Relaxed structures from a DFT study of these cases:
- Br in place of one W atom 3.1 Å below the W(100) surface
- Br in place of one W atom 4.6 Å below the W(100) surface

They can include metastable forms, forms that only their symmetry keeps from distorting, and reference structures, such as a clean host or a free molecule. Many lattices were held, and may come from another functional. Learned potentials proposed many of the starting structures, and made any amorphous part.

A slab (1 Br and 55 W atoms), relaxed in rev-vdW-DF2 with the first 16 atoms held:
56
Lattice="8.9724 0 0 0 8.9724 0 0 0 23" pbc="T T F"
W 2.243 0 5.5
W 6.729 0 5.5
W 0 2.243 5.5
W 4.486 2.243 5.5
W 2.243 4.486 5.5
W 6.729 4.486 5.5
W 0 6.729 5.5
W 4.486 6.729 5.5
W 0 0 7.086
W 4.486 0 7.086
W 2.243 2.243 7.086
W 6.729 2.243 7.086
W 0 4.486 7.086
W 4.486 4.486 7.086
W 2.243 6.729 7.086
W 6.729 6.729 7.086
W 0 2.245 8.664
W 4.486 2.244 8.669
W 2.242 4.486 8.653
W 6.73 4.485 8.655
W 0 6.731 8.659
W 4.487 6.729 8.672
W 2.245 8.97 8.66
W 6.728 8.97 8.661
W 0 0.003 10.247
W 4.488 0.003 10.239
W 2.25 2.243 10.242
W 6.722 2.242 10.247
W 8.971 4.485 10.25
W 2.246 6.727 10.25
W 4.486 4.48 10.252
W 6.726 6.728 10.25
W 2.253 0.003 11.809
W 6.722 0.009 11.816
W 4.493 2.256 11.845
W 8.966 2.263 11.817
W 2.252 4.468 11.8
W 6.715 4.463 11.798
W 0 6.732 11.805
W 4.487 6.726 11.839
W 0.001 0.043 13.4
W 4.486 0.04 13.393
W 2.24 2.252 13.411
W 8.96 4.49 13.429
W 2.239 6.675 13.415
W 6.735 6.681 13.417
W 6.743 2.254 13.46
W 4.486 4.474 13.464
W 6.712 4.46 14.82
W 0.091 2.301 14.89
W 2.165 4.416 14.862
W 0.01 6.994 14.871
W 4.497 6.987 14.882
W 2.228 8.74 14.862
W 6.739 8.759 14.858
Br 1.096 3.429 17.076

A slab (1 Br and 55 W atoms), relaxed in rev-vdW-DF2 with the first 16 atoms held:
56
Lattice="8.9724 0 0 0 8.9724 0 0 0 23" pbc="T T F"
W 2.243 0 5.5
W 6.729 0 5.5
W 0 2.243 5.5
W 4.486 2.243 5.5
W 2.243 4.486 5.5
W 6.729 4.486 5.5
W 0 6.729 5.5
W 4.486 6.729 5.5
W 0 0 7.086
W 4.486 0 7.086
W 2.243 2.243 7.086
W 6.729 2.243 7.086
W 0 4.486 7.086
W 4.486 4.486 7.086
W 2.243 6.729 7.086
W 6.729 6.729 7.086
W 6.732 0.001 8.661
W 0.003 2.243 8.67
W 4.484 2.243 8.668
W 2.244 4.488 8.653
W 6.732 4.486 8.66
W 4.484 6.729 8.664
W 8.969 6.729 8.659
W 2.244 8.97 8.653
W 4.489 0.003 10.247
W 2.251 2.243 10.246
W 6.731 2.243 10.231
W 4.489 4.483 10.247
W 0.001 0.001 10.25
W 0.001 4.485 10.25
W 2.242 6.729 10.256
W 6.724 6.729 10.254
W 6.728 0.007 11.811
W 4.498 2.244 11.831
W 8.969 2.243 11.835
W 2.267 4.491 11.797
W 6.729 4.479 11.811
W 4.458 6.729 11.826
W 8.967 6.729 11.81
W 2.267 8.968 11.796
W 2.293 2.243 13.377
W 6.696 2.244 13.385
W 0.053 4.487 13.417
W 6.674 6.729 13.416
W 0.053 8.971 13.417
W 4.476 0.002 13.457
W 4.475 4.485 13.456
W 2.22 6.729 13.478
W 2.293 0.103 14.848
W 2.295 4.386 14.848
W 4.392 6.729 14.844
W 8.728 6.729 14.849
W 6.944 0.028 14.855
W 8.792 2.241 14.918
W 6.942 4.459 14.855
Br 1.764 2.254 16.765

A slab (1 Br and 55 W atoms), relaxed in rev-vdW-DF2 with the first 16 atoms held:
56
Lattice="8.9724 0 0 0 8.9724 0 0 0 23" pbc="T T F"
W 2.243 0 5.5
W 6.729 0 5.5
W 0 2.243 5.5
W 4.486 2.243 5.5
W 2.243 4.486 5.5
W 6.729 4.486 5.5
W 0 6.729 5.5
W 4.486 6.729 5.5
W 0 0 7.086
W 4.486 0 7.086
W 2.243 2.243 7.086
W 6.729 2.243 7.086
W 0 4.486 7.086
W 4.486 4.486 7.086
W 2.243 6.729 7.086
W 6.729 6.729 7.086
W 2.245 0 8.655
W 6.732 0.002 8.663
W 4.488 2.243 8.658
W 8.971 2.243 8.658
W 2.245 4.487 8.655
W 6.732 4.484 8.664
W 4.478 6.729 8.665
W 8.971 6.729 8.663
W 0.008 0.007 10.244
W 4.483 0.006 10.24
W 0.008 4.479 10.245
W 4.482 4.48 10.24
W 6.723 6.73 10.241
W 2.244 2.243 10.261
W 6.732 2.243 10.255
W 2.241 6.729 10.258
W 2.261 0.021 11.824
W 6.744 0.002 11.812
W 0.014 2.243 11.833
W 4.472 2.243 11.831
W 2.26 4.465 11.824
W 6.744 4.486 11.812
W 4.471 6.729 11.813
W 8.941 6.729 11.804
W 0.053 0.01 13.392
W 6.68 2.245 13.426
W 0.053 4.475 13.395
W 4.511 4.508 13.382
W 2.169 6.73 13.41
W 6.681 6.729 13.412
W 4.512 8.95 13.382
W 4.129 2.243 14.673
W 2.414 0.083 14.795
W 8.843 2.234 14.829
W 2.413 4.412 14.798
W 6.988 0.045 14.875
W 6.985 4.454 14.873
W 4.147 6.727 14.882
W 8.707 6.731 14.863
Br 2.088 2.249 16.565

A slab (1 Br and 55 W atoms), relaxed in rev-vdW-DF2 with the first 16 atoms held:
56
Lattice="8.9724 0 0 0 8.9724 0 0 0 23" pbc="T T F"
W 2.243 0 5.5
W 6.729 0 5.5
W 0 2.243 5.5
W 4.486 2.243 5.5
W 2.243 4.486 5.5
W 6.729 4.486 5.5
W 0 6.729 5.5
W 4.486 6.729 5.5
W 0 0 7.086
W 4.486 0 7.086
W 2.243 2.243 7.086
W 6.729 2.243 7.086
W 0 4.486 7.086
W 4.486 4.486 7.086
W 2.243 6.729 7.086
W 6.729 6.729 7.086
W 2.249 4.487 8.604
W 2.247 0 8.668
W 6.73 0 8.665
W 4.483 2.244 8.67
W 8.971 2.243 8.666
W 6.723 4.486 8.669
W 4.483 6.728 8.669
W 8.971 6.73 8.666
W 8.967 0 10.248
W 2.241 2.216 10.249
W 8.948 4.486 10.245
W 2.241 6.756 10.249
W 4.495 0 10.252
W 6.728 2.239 10.253
W 4.506 4.486 10.253
W 6.729 6.733 10.253
Br 2.209 4.486 11.591
W 2.261 0 11.838
W 6.74 0 11.834
W 8.93 2.202 11.847
W 6.753 4.486 11.838
W 8.929 6.77 11.847
W 4.504 2.22 11.855
W 4.504 6.752 11.855
W 0.037 0 13.446
W 0.045 4.486 13.437
W 4.532 0 13.465
W 2.219 2.241 13.452
W 6.706 2.234 13.458
W 4.563 4.486 13.456
W 2.219 6.73 13.453
W 6.705 6.738 13.459
W 2.45 0.002 14.891
W 6.982 0.001 14.93
W 8.764 2.234 14.907
W 4.273 2.259 14.899
W 7.004 4.486 14.909
W 4.272 6.712 14.9
W 8.764 6.737 14.907
W 2.534 4.486 14.966

A slab (1 Br and 55 W atoms), relaxed in rev-vdW-DF2 with the first 16 atoms held:
56
Lattice="8.9724 0 0 0 8.9724 0 0 0 23" pbc="T T F"
W 2.243 0 5.5
W 6.729 0 5.5
W 0 2.243 5.5
W 4.486 2.243 5.5
W 2.243 4.486 5.5
W 6.729 4.486 5.5
W 0 6.729 5.5
W 4.486 6.729 5.5
W 0 0 7.086
W 4.486 0 7.086
W 2.243 2.243 7.086
W 6.729 2.243 7.086
W 0 4.486 7.086
W 4.486 4.486 7.086
W 2.243 6.729 7.086
W 6.729 6.729 7.086
W 2.247 0.018 8.658
W 6.733 0.008 8.661
W 4.494 2.243 8.661
W 8.965 2.243 8.663
W 2.246 4.468 8.658
W 6.733 4.478 8.661
W 4.504 6.729 8.657
W 8.948 6.729 8.654
W 4.521 0.034 10.242
W 8.947 0.02 10.241
W 4.521 4.452 10.242
W 8.947 4.466 10.241
W 2.242 2.243 10.253
W 6.73 2.243 10.26
W 6.722 6.729 10.253
Br 2.292 6.729 10.486
W 2.264 0.021 11.843
W 6.748 0.005 11.834
W 4.476 2.243 11.839
W 8.955 2.243 11.831
W 2.264 4.465 11.843
W 6.748 4.481 11.834
W 4.48 6.729 11.845
W 8.927 6.729 11.84
W 0.046 0 13.437
W 2.199 2.243 13.431
W 6.697 2.243 13.439
W 0.046 4.486 13.437
W 4.534 4.49 13.44
W 6.701 6.729 13.43
W 4.534 8.969 13.44
W 2.195 6.729 13.52
W 2.519 0.014 14.936
W 4.228 2.243 14.915
W 8.738 2.243 14.904
W 2.519 4.472 14.936
W 6.985 4.493 14.905
W 4.239 6.729 14.934
W 8.716 6.729 14.929
W 6.985 8.965 14.905
